Relaxed structures from a DFT study of Zr at the coincidence interface of Cu(111) with two sheets of graphene

They can include metastable forms and reference structures, such as a clean host or a free molecule. Learned potentials proposed many of the starting structures, and made any amorphous part.

A periodic cell (Cu107Zr), relaxed in r2SCAN+rVV10:
108
Lattice="10.6787 0 0 0 10.6787 0 0 0 10.6787" pbc="T T T"
Cu 3.569 0 0.001
Zr 7.119 0 0
Cu 10.668 -0.001 -0.001
Cu 1.779 1.778 0
Cu 5.263 1.853 0.002
Cu 8.973 1.853 0.001
Cu 7.119 3.546 0.001
Cu 0.029 3.591 0
Cu 3.528 3.59 0.001
Cu 1.779 5.339 0
Cu 5.342 5.338 0.001
Cu 3.529 7.087 0
Cu 7.118 7.132 -0.001
Cu 5.264 8.825 -0.001
Cu 1.78 8.9 0
Cu 1.777 -0.001 1.779
Cu 0.018 1.794 1.793
Cu 3.539 1.791 1.794
Cu 1.78 3.567 1.788
Cu 5.325 3.577 1.795
Cu 8.91 3.581 1.792
Cu 0.005 5.34 1.787
Cu 3.552 5.34 1.788
Cu 7.117 5.339 1.777
Cu 1.778 7.113 1.787
Cu 5.327 7.1 1.794
Cu 8.91 7.099 1.793
Cu 0.018 8.885 1.793
Cu 3.54 8.885 1.792
Cu 8.972 0 1.853
Cu 7.119 1.852 1.855
Cu 7.118 8.826 1.854
Cu 5.266 10.678 1.853
Cu 7.119 10.678 3.549
Cu 0.03 -0.001 3.59
Cu 3.527 -0.001 3.59
Cu 1.778 1.787 3.567
Cu 5.326 1.792 3.58
Cu 8.91 1.794 3.578
Cu 0.005 3.567 3.566
Cu 3.552 3.566 3.566
Cu 7.119 3.591 3.59
Cu 1.779 5.34 3.565
Cu 5.332 5.338 3.566
Cu 8.906 5.34 3.567
Cu 0.005 7.112 3.566
Cu 3.554 7.112 3.567
Cu 7.118 7.088 3.591
Cu 1.78 8.89 3.567
Cu 5.326 8.886 3.579
Cu 8.91 8.886 3.579
Cu 1.779 0 5.339
Cu 5.34 0 5.341
Cu 8.898 0 5.338
Cu 0.005 1.787 5.338
Cu 3.552 1.789 5.34
Cu 7.119 1.78 5.338
Cu 1.778 3.566 5.339
Cu 5.332 3.566 5.339
Cu 8.906 3.567 5.34
Cu 0.005 5.341 5.339
Cu 3.553 5.337 5.34
Cu 7.119 5.339 5.339
Cu 1.781 7.112 5.34
Cu 5.331 7.111 5.339
Cu 8.905 7.113 5.339
Cu 0.006 8.89 5.339
Cu 3.554 8.891 5.341
Cu 7.119 8.899 5.34
Cu 0.031 0 7.088
Cu 3.528 0 7.088
Cu 7.118 0.001 7.13
Cu 1.778 1.789 7.112
Cu 5.327 1.792 7.1
Cu 8.911 1.793 7.099
Cu 0.005 3.567 7.112
Cu 3.553 3.566 7.113
Cu 7.12 3.59 7.088
Cu 1.78 5.338 7.114
Cu 5.331 5.339 7.112
Cu 8.905 5.34 7.112
Cu 0.007 7.112 7.113
Cu 3.554 7.111 7.113
Cu 7.118 7.087 7.089
Cu 1.78 8.891 7.112
Cu 5.327 8.885 7.101
Cu 8.911 8.886 7.099
Cu 5.265 -0.001 8.825
Cu 8.971 0.001 8.825
Cu 7.119 1.852 8.825
Cu 7.118 8.826 8.824
Cu 1.782 0 8.9
Cu 0.019 1.793 8.886
Cu 3.541 1.793 8.886
Cu 1.78 3.566 8.892
Cu 5.327 3.58 8.886
Cu 8.911 3.578 8.885
Cu 0.006 5.338 8.891
Cu 3.553 5.339 8.891
Cu 7.12 5.339 8.902
Cu 1.779 7.111 8.891
Cu 5.327 7.098 8.887
Cu 8.912 7.101 8.884
Cu 0.019 8.887 8.885
Cu 3.54 8.884 8.886
Cu 8.895 5.34 10.678
Cu 0.03 7.088 10.677
Cu 8.974 8.825 10.677

A periodic cell (Cu108Zr), relaxed in r2SCAN+rVV10:
109
Lattice="10.6787 0 0 0 10.6787 0 0 0 10.6787" pbc="T T T"
Cu 3.541 0.011 0.005
Cu 8.91 1.781 0.006
Cu 0.006 3.551 0.006
Cu 3.738 3.742 0.05
Cu 8.722 8.719 0.048
Cu 1.766 8.919 0.002
Zr 0.889 0.884 0.897
Cu 8.714 3.744 1.723
Cu 3.74 8.718 1.719
Cu 5.325 0.003 1.776
Cu 8.91 0.014 1.768
Cu 3.543 1.775 1.768
Cu 7.125 1.785 1.777
Cu 1.77 3.55 1.77
Cu 5.373 3.574 1.809
Cu 10.675 5.332 1.777
Cu 3.564 5.384 1.81
Cu 7.071 5.389 1.791
Cu 1.777 7.136 1.775
Cu 5.384 7.077 1.788
Cu 8.887 7.086 1.811
Cu 0.004 8.919 1.766
Cu 7.081 8.895 1.808
Cu 10.246 2.223 2.209
Cu 2.22 10.244 2.214
Cu 0.007 0.012 3.541
Cu 1.771 1.775 3.543
Cu 5.374 1.82 3.566
Cu 3.551 3.561 3.552
Cu 7.106 3.591 3.583
Cu 5.335 5.344 3.577
Cu 1.811 5.384 3.563
Cu 8.87 5.354 3.583
Cu 3.582 7.114 3.582
Cu 7.118 7.125 3.576
Cu 10.64 7.086 3.564
Cu 5.346 8.878 3.581
Cu 8.901 8.91 3.552
Cu 7.077 10.65 3.565
Cu 3.74 0.062 3.74
Cu 8.716 1.731 3.733
Cu 0.053 3.746 3.74
Cu 1.719 8.721 3.738
Cu 1.777 0.003 5.324
Cu 10.675 1.786 5.324
Cu 5.335 3.585 5.336
Cu 8.87 3.591 5.346
Cu 3.578 5.344 5.335
Cu 7.105 5.355 5.344
Cu 5.346 7.117 5.346
Cu 8.876 7.126 5.335
Cu 3.581 8.878 5.346
Cu 7.117 8.883 5.335
Cu 3.565 1.82 5.375
Cu 7.071 1.798 5.381
Cu 1.811 3.574 5.374
Cu 10.663 5.391 5.383
Cu 1.789 7.078 5.384
Cu 10.641 8.895 5.375
Cu 8.888 10.65 5.374
Cu 5.382 10.669 5.383
Cu 10.675 0.005 7.127
Cu 1.776 1.786 7.123
Cu 5.38 1.797 7.073
Cu 8.889 1.819 7.077
Cu 3.583 3.591 7.106
Cu 7.116 3.585 7.115
Cu 10.641 3.572 7.075
Cu 8.874 5.344 7.116
Cu 1.79 5.389 7.072
Cu 5.346 5.355 7.105
Cu 3.576 7.125 7.117
Cu 7.107 7.114 7.106
Cu 10.662 7.079 7.073
Cu 1.808 8.896 7.08
Cu 5.335 8.883 7.116
Cu 8.87 8.878 7.105
Cu 3.562 10.65 7.078
Cu 7.07 10.672 7.07
Cu 8.715 0.059 8.709
Cu 3.73 1.733 8.716
Cu 1.723 3.74 8.714
Cu 0.046 8.725 8.72
Cu 1.765 0.015 8.91
Cu 0.006 1.779 8.91
Cu 7.08 1.819 8.886
Cu 5.346 3.591 8.868
Cu 8.902 3.561 8.899
Cu 7.117 5.343 8.874
Cu 3.581 5.353 8.869
Cu 10.643 5.379 8.886
Cu 1.81 7.087 8.886
Cu 5.336 7.125 8.874
Cu 8.869 7.111 8.868
Cu 3.552 8.911 8.899
Cu 7.108 8.879 8.868
Cu 5.374 10.65 8.887
Cu 2.204 2.218 10.249
Cu 10.236 10.26 10.24
Cu 7.076 3.573 10.64
Cu 8.887 5.38 10.641
Cu 3.565 7.086 10.637
Cu 5.376 8.896 10.639
Cu 7.13 0.004 10.673
Cu 5.327 1.784 10.674
Cu 1.778 5.333 10.673
Cu 5.381 5.389 10.662
Cu 7.072 7.078 10.662
Cu 10.676 7.131 10.674

A periodic cell (C52Cu83Zr), relaxed in r2SCAN+rVV10 with the first 38 atoms held:
136
Lattice="7.5521 4.3602 0 -7.5521 4.3602 0 0 0 22.0995" pbc="T T T"
C -0.976 0.972 15.995
C 1.734 1.643 15.992
C 3.09 1.979 15.993
C -0.589 2.314 15.988
C 0.766 2.649 15.987
C -2.912 2.985 15.992
C -1.557 3.321 15.987
C 3.477 3.32 15.992
C -5.236 3.655 15.992
C 4.833 3.656 15.995
C -3.881 3.991 15.993
C 1.154 3.991 15.98
C 2.509 4.326 15.987
C -6.204 4.662 15.993
C -1.17 4.662 15.98
C 0.186 4.997 15.978
C 5.22 4.997 15.995
C -3.493 5.333 15.992
C -2.138 5.668 15.987
C 2.897 5.668 15.988
C 4.252 6.003 15.995
C 0.573 6.339 15.98
C 1.929 6.674 15.987
C -1.75 7.01 15.988
C -0.395 7.345 15.987
C -0.008 8.686 15.992
Cu -1.072 1.363 19.25
Cu 5.219 3.543 19.25
Cu 3.962 5.725 19.25
Cu 1.446 1.365 19.251
Cu -4.851 3.544 19.251
Cu -2.331 3.541 19.253
Cu 0.188 3.544 19.256
Cu 2.705 3.545 19.253
Cu -3.59 5.722 19.251
Cu -1.074 5.722 19.256
Cu 1.443 5.726 19.256
Cu 0.183 7.905 19.253
Cu -2.316 2.103 1.239
Cu 0.202 2.102 1.236
Cu 2.719 2.106 1.235
Cu -6.088 4.284 1.235
Cu -3.574 4.285 1.237
Cu -1.059 4.284 1.237
Cu 1.461 4.283 1.238
Cu 3.979 4.285 1.239
Cu 6.498 4.284 1.236
Cu -2.313 6.466 1.236
Cu 0.204 6.462 1.237
Cu 2.721 6.463 1.24
Cu -1.052 1.381 3.293
Cu 1.468 1.383 3.288
Cu -4.823 3.562 3.293
Cu -2.311 3.561 3.294
Cu 0.206 3.56 3.288
Cu 2.728 3.566 3.294
Cu 5.246 3.565 3.293
Cu -3.566 5.748 3.287
Cu -1.049 5.742 3.29
Cu 1.471 5.741 3.295
Cu 3.985 5.742 3.301
Cu 0.214 7.92 3.288
Cu 0.213 0.658 5.336
Cu 1.474 2.843 5.337
Cu -4.818 5.02 5.337
Cu -2.306 5.019 5.338
Cu 0.217 5.019 5.339
Cu -1.043 7.202 5.338
Cu -3.562 2.835 5.363
Cu -1.054 2.835 5.352
Cu 3.992 2.851 5.352
Cu 2.736 5.022 5.364
Cu 5.245 5.022 5.363
Cu 1.483 7.195 5.353
Cu 0.226 2.122 7.376
Cu 2.741 2.119 7.378
Cu -6.071 4.3 7.377
Cu -3.555 4.298 7.384
Cu -1.034 4.301 7.379
Cu 1.486 4.301 7.388
Cu 6.517 4.302 7.383
Cu -2.294 6.48 7.379
Cu 0.224 6.48 7.381
Cu -2.314 2.109 7.452
Cu 4.002 4.325 7.453
Cu 2.763 6.468 7.454
Cu -0.991 1.392 9.42
Cu 1.489 1.399 9.409
Cu -4.819 3.611 9.426
Cu -2.284 3.618 9.421
Cu 0.223 3.573 9.414
Cu 2.729 3.551 9.427
Cu 5.297 3.553 9.424
Cu 1.458 5.743 9.428
Cu -3.546 5.767 9.414
Cu -1.027 5.757 9.411
Cu 0.238 7.933 9.415
Zr 4.019 5.765 10.331
C -2.127 1.774 12.595
C -3.098 2.786 12.596
C 3.673 4.451 12.61
C 5.035 4.786 12.605
C 2.701 5.463 12.61
C 3.092 6.81 12.602
C 0.192 1.103 12.686
C 1.546 1.438 12.704
C -0.769 2.11 12.651
C 1.932 2.779 12.695
C 3.285 3.106 12.665
C -5.43 3.458 12.656
C -0.389 3.451 12.684
C 0.963 3.786 12.694
C 6.005 3.779 12.662
C -2.71 4.13 12.653
C -1.358 4.458 12.685
C -5.038 4.794 12.688
C -3.681 5.129 12.689
C 1.343 5.127 12.663
C -0.972 5.799 12.704
C 0.382 6.134 12.691
C -3.296 6.468 12.694
C -1.939 6.803 12.694
C 0.77 7.477 12.689
C -0.196 8.48 12.689
Cu 0.192 0.643 21.286
Cu -3.586 2.823 21.288
Cu -1.069 2.821 21.289
Cu 1.451 2.822 21.287
Cu 3.969 2.823 21.287
Cu -4.843 5.003 21.285
Cu -2.327 5.002 21.287
Cu 0.191 5.002 21.29
Cu 2.709 5.002 21.29
Cu 5.227 5.002 21.287
Cu -1.067 7.183 21.287
Cu 1.451 7.183 21.289

A periodic cell (C52Cu83Zr), relaxed in r2SCAN+rVV10 with the first 38 atoms held:
136
Lattice="7.5521 4.3602 0 -7.5521 4.3602 0 0 0 22.0995" pbc="T T T"
C -0.976 0.972 15.995
C 1.734 1.643 15.992
C 3.09 1.979 15.993
C -0.589 2.314 15.988
C 0.766 2.649 15.987
C -2.912 2.985 15.992
C -1.557 3.321 15.987
C 3.477 3.32 15.992
C -5.236 3.655 15.992
C 4.833 3.656 15.995
C -3.881 3.991 15.993
C 1.154 3.991 15.98
C 2.509 4.326 15.987
C -6.204 4.662 15.993
C -1.17 4.662 15.98
C 0.186 4.997 15.978
C 5.22 4.997 15.995
C -3.493 5.333 15.992
C -2.138 5.668 15.987
C 2.897 5.668 15.988
C 4.252 6.003 15.995
C 0.573 6.339 15.98
C 1.929 6.674 15.987
C -1.75 7.01 15.988
C -0.395 7.345 15.987
C -0.008 8.686 15.992
Cu -1.072 1.363 19.25
Cu 5.219 3.543 19.25
Cu 3.962 5.725 19.25
Cu 1.446 1.365 19.251
Cu -4.851 3.544 19.251
Cu -2.331 3.541 19.253
Cu 0.188 3.544 19.256
Cu 2.705 3.545 19.253
Cu -3.59 5.722 19.251
Cu -1.074 5.722 19.256
Cu 1.443 5.726 19.256
Cu 0.183 7.905 19.253
Cu -2.331 2.097 1.228
Cu 0.186 2.096 1.228
Cu 2.699 2.098 1.221
Cu -6.108 4.276 1.227
Cu -3.59 4.276 1.229
Cu -1.073 4.276 1.228
Cu 1.445 4.276 1.229
Cu 3.962 4.276 1.226
Cu 6.479 4.271 1.22
Cu -2.331 6.456 1.228
Cu 0.186 6.456 1.229
Cu 2.709 6.459 1.221
Cu -1.071 1.361 3.264
Cu 1.442 1.376 3.281
Cu 5.223 3.548 3.28
Cu -4.844 3.555 3.279
Cu -2.329 3.553 3.279
Cu 0.186 3.554 3.28
Cu 2.7 3.556 3.281
Cu -3.599 5.739 3.265
Cu -1.071 5.73 3.28
Cu 1.456 5.739 3.264
Cu 3.967 5.735 3.279
Cu 0.187 7.907 3.281
Cu 0.18 0.635 5.323
Cu -3.583 2.833 5.342
Cu -1.076 2.805 5.319
Cu 1.433 2.834 5.343
Cu 3.948 2.828 5.324
Cu -4.861 5.016 5.325
Cu -2.353 5.017 5.32
Cu 0.205 5.019 5.32
Cu 2.712 5.016 5.324
Cu 5.222 4.994 5.322
Cu -1.075 7.174 5.344
Cu 1.455 7.192 5.325
Cu -2.386 2.043 7.388
Cu 0.24 2.042 7.391
Cu 2.715 2.097 7.39
Cu -6.107 4.284 7.373
Cu -3.67 4.268 7.393
Cu 1.525 4.271 7.394
Cu 3.961 4.285 7.371
Cu 6.479 4.298 7.388
Cu -2.359 6.54 7.394
Cu 0.214 6.541 7.395
Cu 2.69 6.458 7.388
Zr -1.072 4.284 7.632
Cu -1.075 1.428 9.413
Cu 1.472 1.371 9.438
Cu -4.881 3.54 9.436
Cu 2.731 3.539 9.436
Cu 5.226 3.592 9.433
Cu -3.555 5.718 9.419
Cu 1.408 5.72 9.421
Cu 3.928 5.725 9.431
Cu 0.181 7.958 9.436
Cu -2.398 3.526 9.731
Cu 0.239 3.534 9.741
Cu -1.071 5.806 9.737
C 0.314 1.312 12.732
C 1.669 1.648 12.725
C -2.01 1.982 12.732
C -0.655 2.317 12.737
C -4.335 2.655 12.72
C -2.978 2.99 12.722
C 2.057 2.989 12.722
C 3.411 3.326 12.722
C -5.302 3.661 12.719
C -0.268 3.66 12.729
C 1.088 3.996 12.719
C 6.122 3.996 12.726
C -2.591 4.332 12.724
C 7.478 4.331 12.725
C -1.236 4.667 12.729
C 3.799 4.667 12.723
C -4.915 5.002 12.72
C 5.154 5.002 12.73
C -3.56 5.339 12.72
C 1.476 5.338 12.715
C 2.831 5.673 12.72
C -0.849 6.008 12.711
C 0.508 6.344 12.713
C -3.174 6.68 12.721
C -1.818 7.015 12.716
C 0.894 7.685 12.717
Cu 0.185 0.641 21.282
Cu -3.591 2.82 21.28
Cu -1.075 2.819 21.284
Cu 1.442 2.82 21.282
Cu 3.962 2.818 21.282
Cu -4.849 4.997 21.282
Cu -2.334 4.997 21.285
Cu 0.183 4.998 21.287
Cu 2.701 4.999 21.282
Cu 5.218 5.001 21.28
Cu -1.075 7.177 21.281
Cu 1.441 7.179 21.283

A periodic cell (C52Cu83Zr), relaxed in r2SCAN+rVV10 with the first 38 atoms held:
136
Lattice="7.5521 4.3602 0 -7.5521 4.3602 0 0 0 22.0995" pbc="T T T"
C -0.976 0.972 15.995
C 1.734 1.643 15.992
C 3.09 1.979 15.993
C -0.589 2.314 15.988
C 0.766 2.649 15.987
C -2.912 2.985 15.992
C -1.557 3.321 15.987
C 3.477 3.32 15.992
C -5.236 3.655 15.992
C 4.833 3.656 15.995
C -3.881 3.991 15.993
C 1.154 3.991 15.98
C 2.509 4.326 15.987
C -6.204 4.662 15.993
C -1.17 4.662 15.98
C 0.186 4.997 15.978
C 5.22 4.997 15.995
C -3.493 5.333 15.992
C -2.138 5.668 15.987
C 2.897 5.668 15.988
C 4.252 6.003 15.995
C 0.573 6.339 15.98
C 1.929 6.674 15.987
C -1.75 7.01 15.988
C -0.395 7.345 15.987
C -0.008 8.686 15.992
Cu -1.072 1.363 19.25
Cu 5.219 3.543 19.25
Cu 3.962 5.725 19.25
Cu 1.446 1.365 19.251
Cu -4.851 3.544 19.251
Cu -2.331 3.541 19.253
Cu 0.188 3.544 19.256
Cu 2.705 3.545 19.253
Cu -3.59 5.722 19.251
Cu -1.074 5.722 19.256
Cu 1.443 5.726 19.256
Cu 0.183 7.905 19.253
Cu -2.331 2.087 1.227
Cu 0.187 2.087 1.227
Cu 2.705 2.082 1.221
Cu -6.106 4.268 1.228
Cu -3.589 4.267 1.228
Cu -1.066 4.27 1.222
Cu 1.447 4.268 1.23
Cu 3.964 4.267 1.227
Cu 6.476 4.27 1.219
Cu -2.33 6.447 1.227
Cu 0.188 6.447 1.23
Cu 2.704 6.447 1.227
Cu -1.076 1.362 3.279
Cu 1.449 1.355 3.281
Cu -4.846 3.537 3.279
Cu -2.319 3.544 3.264
Cu 0.193 3.541 3.28
Cu 2.707 3.527 3.265
Cu 5.22 3.542 3.28
Cu -3.587 5.713 3.28
Cu -1.065 5.721 3.279
Cu 1.449 5.72 3.279
Cu 3.963 5.72 3.279
Cu 0.179 7.906 3.264
Cu 0.174 0.632 5.322
Cu -3.571 2.82 5.319
Cu -1.062 2.817 5.324
Cu 1.448 2.796 5.325
Cu 3.958 2.797 5.324
Cu -4.848 4.977 5.342
Cu -2.318 4.993 5.324
Cu 0.197 4.994 5.343
Cu 2.702 4.967 5.32
Cu 5.21 4.995 5.341
Cu -1.083 7.178 5.322
Cu 1.424 7.18 5.319
Cu -2.25 2.067 7.39
Cu 0.189 2.083 7.373
Cu 2.707 2.094 7.389
Cu 1.394 4.2 7.394
Cu 4.017 4.2 7.393
Cu -6.132 4.34 7.39
Cu -3.559 4.336 7.392
Cu -1.082 4.253 7.389
Cu 6.495 4.253 7.386
Cu -2.328 6.439 7.373
Cu 0.107 6.424 7.389
Zr 2.702 6.444 7.632
Cu -1.039 1.33 9.431
Cu 1.454 1.381 9.436
Cu -2.365 3.508 9.419
Cu 0.159 3.516 9.437
Cu 5.26 3.513 9.431
Cu 2.709 3.567 9.418
Cu -3.587 5.739 9.437
Cu -1.092 5.688 9.436
Cu 0.231 7.867 9.414
Cu -4.845 3.59 9.747
Cu 1.396 5.673 9.741
Cu 4.027 5.67 9.721
C 0.39 1.315 12.719
C 1.744 1.65 12.712
C -1.933 1.986 12.742
C -0.578 2.321 12.728
C -4.257 2.656 12.744
C -2.901 2.992 12.746
C 2.132 2.991 12.713
C 3.487 3.327 12.72
C -5.226 3.663 12.721
C -0.192 3.662 12.72
C 1.164 3.997 12.713
C 6.199 3.997 12.727
C -2.515 4.334 12.731
C -1.16 4.669 12.722
C 3.875 4.669 12.733
C -4.839 5.005 12.715
C 5.231 5.004 12.737
C -3.483 5.34 12.72
C 1.551 5.34 12.714
C 2.908 5.676 12.739
C -0.774 6.01 12.716
C 0.582 6.346 12.714
C -3.097 6.681 12.719
C -1.741 7.017 12.722
C 0.969 7.688 12.718
C 0.002 8.693 12.722
Cu 0.186 0.635 21.282
Cu -3.593 2.814 21.283
Cu -1.075 2.813 21.282
Cu 1.444 2.816 21.284
Cu 3.962 2.815 21.282
Cu -4.85 4.992 21.28
Cu -2.334 4.993 21.283
Cu 0.186 4.995 21.284
Cu 2.702 4.995 21.284
Cu 5.217 4.996 21.279
Cu -1.073 7.173 21.283
Cu 1.443 7.175 21.285

A periodic cell (C52Cu83Zr), relaxed in r2SCAN+rVV10 with the first 38 atoms held:
136
Lattice="7.5521 4.3602 0 -7.5521 4.3602 0 0 0 22.0995" pbc="T T T"
C -0.976 0.972 15.995
C 1.734 1.643 15.992
C 3.09 1.979 15.993
C -0.589 2.314 15.988
C 0.766 2.649 15.987
C -2.912 2.985 15.992
C -1.557 3.321 15.987
C 3.477 3.32 15.992
C -5.236 3.655 15.992
C 4.833 3.656 15.995
C -3.881 3.991 15.993
C 1.154 3.991 15.98
C 2.509 4.326 15.987
C -6.204 4.662 15.993
C -1.17 4.662 15.98
C 0.186 4.997 15.978
C 5.22 4.997 15.995
C -3.493 5.333 15.992
C -2.138 5.668 15.987
C 2.897 5.668 15.988
C 4.252 6.003 15.995
C 0.573 6.339 15.98
C 1.929 6.674 15.987
C -1.75 7.01 15.988
C -0.395 7.345 15.987
C -0.008 8.686 15.992
Cu -1.072 1.363 19.25
Cu 5.219 3.543 19.25
Cu 3.962 5.725 19.25
Cu 1.446 1.365 19.251
Cu -4.851 3.544 19.251
Cu -2.331 3.541 19.253
Cu 0.188 3.544 19.256
Cu 2.705 3.545 19.253
Cu -3.59 5.722 19.251
Cu -1.074 5.722 19.256
Cu 1.443 5.726 19.256
Cu 0.183 7.905 19.253
Cu -2.332 2.095 1.219
Cu 0.19 2.093 1.228
Cu 2.708 2.092 1.228
Cu -6.104 4.273 1.227
Cu -3.587 4.272 1.228
Cu -1.069 4.272 1.228
Cu 1.449 4.268 1.221
Cu 3.966 4.272 1.226
Cu 6.484 4.273 1.228
Cu -2.322 6.455 1.221
Cu 0.19 6.454 1.23
Cu 2.707 6.452 1.228
Cu -1.076 1.374 3.264
Cu 1.452 1.365 3.279
Cu -4.844 3.549 3.28
Cu -2.33 3.55 3.28
Cu 0.194 3.543 3.281
Cu 2.711 3.541 3.28
Cu 5.232 3.55 3.278
Cu -3.573 5.733 3.263
Cu -1.062 5.73 3.279
Cu 1.452 5.716 3.266
Cu 3.965 5.731 3.28
Cu 0.194 7.909 3.278
Cu 0.172 0.65 5.319
Cu -3.596 2.826 5.342
Cu -1.079 2.822 5.323
Cu 1.451 2.808 5.343
Cu 3.981 2.824 5.323
Cu -4.823 5.011 5.319
Cu -2.315 5.008 5.324
Cu 0.194 4.986 5.325
Cu 2.704 4.988 5.323
Cu 5.216 5.009 5.322
Cu -1.057 7.185 5.341
Cu 1.449 7.158 5.32
Cu -2.31 2.087 7.387
Cu 0.169 2.173 7.391
Cu 2.743 2.171 7.392
Cu -3.501 4.26 7.391
Cu -1.064 4.276 7.374
Cu 1.454 4.289 7.39
Cu 3.972 4.274 7.37
Cu 6.409 4.259 7.387
Cu -2.334 6.447 7.387
Cu 0.142 6.395 7.392
Cu 2.764 6.393 7.393
Zr -6.097 4.278 7.632
Cu -1.026 1.346 9.412
Cu -2.298 3.527 9.435
Cu 5.207 3.526 9.431
Cu 0.199 3.578 9.437
Cu 2.711 3.577 9.434
Cu -3.614 5.704 9.42
Cu -1.093 5.714 9.437
Cu 4 5.712 9.431
Cu 1.453 5.768 9.419
Cu 1.457 1.431 9.744
Cu -4.786 3.513 9.739
Cu 0.141 7.877 9.731
C 0.391 1.315 12.723
C 1.747 1.65 12.714
C -1.932 1.986 12.728
C -0.577 2.321 12.725
C -4.256 2.656 12.72
C -2.899 2.992 12.724
C 2.134 2.993 12.715
C 3.49 3.328 12.723
C -5.224 3.663 12.726
C -0.189 3.663 12.721
C 1.166 3.998 12.718
C 6.199 3.998 12.737
C -2.513 4.334 12.727
C -1.158 4.669 12.726
C 3.877 4.669 12.725
C -4.836 5.004 12.724
C 5.232 5.005 12.731
C -3.481 5.34 12.727
C 1.553 5.34 12.72
C 2.909 5.674 12.721
C -0.772 6.01 12.732
C 0.584 6.345 12.73
C -3.095 6.681 12.728
C -1.74 7.016 12.736
C 0.971 7.687 12.733
C 0.003 8.693 12.735
Cu 0.187 0.637 21.283
Cu -3.593 2.818 21.28
Cu -1.071 2.816 21.283
Cu 1.446 2.814 21.282
Cu 3.962 2.816 21.281
Cu -4.85 4.997 21.283
Cu -2.333 4.996 21.283
Cu 0.185 4.999 21.285
Cu 2.705 4.999 21.282
Cu 5.222 4.996 21.28
Cu -1.072 7.179 21.281
Cu 1.444 7.179 21.285

A periodic cell (C52Cu83Zr), relaxed in r2SCAN+rVV10 with the first 38 atoms held:
136
Lattice="7.5521 4.3602 0 -7.5521 4.3602 0 0 0 22.0995" pbc="T T T"
C -0.976 0.972 15.995
C 1.734 1.643 15.992
C 3.09 1.979 15.993
C -0.589 2.314 15.988
C 0.766 2.649 15.987
C -2.912 2.985 15.992
C -1.557 3.321 15.987
C 3.477 3.32 15.992
C -5.236 3.655 15.992
C 4.833 3.656 15.995
C -3.881 3.991 15.993
C 1.154 3.991 15.98
C 2.509 4.326 15.987
C -6.204 4.662 15.993
C -1.17 4.662 15.98
C 0.186 4.997 15.978
C 5.22 4.997 15.995
C -3.493 5.333 15.992
C -2.138 5.668 15.987
C 2.897 5.668 15.988
C 4.252 6.003 15.995
C 0.573 6.339 15.98
C 1.929 6.674 15.987
C -1.75 7.01 15.988
C -0.395 7.345 15.987
C -0.008 8.686 15.992
Cu -1.072 1.363 19.25
Cu 5.219 3.543 19.25
Cu 3.962 5.725 19.25
Cu 1.446 1.365 19.251
Cu -4.851 3.544 19.251
Cu -2.331 3.541 19.253
Cu 0.188 3.544 19.256
Cu 2.705 3.545 19.253
Cu -3.59 5.722 19.251
Cu -1.074 5.722 19.256
Cu 1.443 5.726 19.256
Cu 0.183 7.905 19.253
Cu -2.325 2.094 1.227
Cu 0.193 2.094 1.228
Cu 2.716 2.097 1.22
Cu -6.101 4.274 1.228
Cu -3.584 4.273 1.226
Cu -1.066 4.268 1.221
Cu 1.452 4.274 1.227
Cu 3.97 4.274 1.228
Cu 6.487 4.274 1.226
Cu -2.324 6.454 1.228
Cu 0.193 6.454 1.228
Cu 2.705 6.456 1.22
Cu -1.061 1.367 3.278
Cu 1.466 1.375 3.263
Cu -2.319 3.544 3.28
Cu 0.198 3.543 3.28
Cu 5.234 3.55 3.277
Cu -4.843 3.552 3.28
Cu 2.719 3.552 3.279
Cu -3.574 5.731 3.279
Cu -1.061 5.717 3.264
Cu 1.452 5.733 3.281
Cu 3.963 5.736 3.263
Cu 0.196 7.911 3.279
Cu 0.219 0.655 5.316
Cu -3.591 2.824 5.323
Cu -1.06 2.809 5.342
Cu 1.47 2.827 5.324
Cu 3.984 2.827 5.341
Cu -4.827 5.011 5.324
Cu -2.317 4.988 5.323
Cu 0.193 4.99 5.324
Cu 2.705 5.012 5.323
Cu 5.212 5.013 5.316
Cu -1.062 7.159 5.317
Cu 1.445 7.19 5.343
Cu 2.709 2.091 7.388
Cu -2.342 2.176 7.39
Cu 0.232 2.175 7.393
Cu -6.01 4.266 7.394
Cu -3.574 4.279 7.372
Cu -1.056 4.292 7.389
Cu 1.463 4.277 7.373
Cu 3.899 4.262 7.388
Cu -2.368 6.396 7.39
Cu 0.257 6.395 7.394
Cu 2.732 6.452 7.388
Zr 6.498 4.278 7.622
Cu 1.432 1.357 9.421
Cu -4.803 3.533 9.436
Cu 2.698 3.532 9.435
Cu -2.311 3.587 9.433
Cu 0.202 3.591 9.435
Cu -3.602 5.719 9.437
Cu 1.494 5.72 9.437
Cu 4.018 5.709 9.413
Cu -1.053 5.777 9.418
Cu -1.051 1.446 9.719
Cu 5.186 3.518 9.721
Cu 0.264 7.886 9.731
C 0.268 1.332 12.73
C 1.623 1.668 12.717
C -2.057 2.003 12.736
C -0.7 2.339 12.725
C -4.38 2.675 12.719
C -3.024 3.01 12.724
C 2.01 3.01 12.718
C 3.365 3.345 12.732
C -5.347 3.681 12.71
C -0.313 3.681 12.714
C 1.042 4.016 12.714
C -2.637 4.351 12.717
C 7.432 4.351 12.74
C -1.281 4.686 12.716
C 3.752 4.687 12.742
C -4.96 5.022 12.715
C -3.605 5.357 12.717
C 1.43 5.357 12.712
C 2.785 5.693 12.723
C -0.895 6.027 12.721
C 0.461 6.362 12.712
C -3.219 6.699 12.73
C -1.863 7.034 12.74
C 0.848 7.705 12.713
C 6.076 4.016 12.758
C 5.108 5.022 12.757
Cu 0.187 0.638 21.282
Cu -3.588 2.817 21.281
Cu -1.071 2.815 21.281
Cu 1.446 2.817 21.283
Cu 3.966 2.818 21.28
Cu -4.849 4.997 21.281
Cu -2.331 4.999 21.283
Cu 0.188 4.999 21.285
Cu 2.707 4.997 21.282
Cu 5.223 4.997 21.281
Cu -1.072 7.179 21.284
Cu 1.444 7.181 21.282
